Relaxed surfaces of U3Hf4P8 (R-3m)

Miller indices refer to the conventional cell with roughly a = 7.5 Å, c = 19.3 Å. A slab's termination, or an adsorbate's site, needn't be the most stable one. Unless it was free, the lattice is the bulk crystal's, which may come from another functional.

A (01-12) slab (8 Hf, 16 P and 6 U atoms, net moment 14.4 μB), relaxed in r2SCAN with the first 15 atoms held:
30
Lattice="7.5194 0 0 0 7.7442 0 0 0 23.6512" pbc="T T F"
P 1.904 2.08 10.409
P 5.615 2.08 10.409
Hf 0 0.222 10.479
Hf 3.76 0.222 10.479
U 0 4.094 10.479
P 1.904 6.108 10.549
P 5.615 6.108 10.549
P 0 0.231 13.14
P 3.76 0.225 13.103
U 1.88 2.268 13.175
U 5.64 2.268 13.175
P 0 4.312 13.248
P 3.76 4.306 13.21
Hf 1.88 6.14 13.175
Hf 5.64 6.14 13.175
P 3.76 3.818 7.382
P 0 3.835 7.615
P 0 0.236 7.718
P 3.76 0.228 7.73
Hf 1.913 2.048 7.939
Hf 5.606 2.048 7.939
U 1.904 5.892 7.855
U 5.615 5.892 7.855
Hf 0 4.349 15.732
Hf 3.76 4.318 15.715
U 3.76 0.422 15.825
P 1.888 6.134 15.883
P 5.631 6.134 15.883
P 1.893 2.523 15.981
P 5.627 2.523 15.981
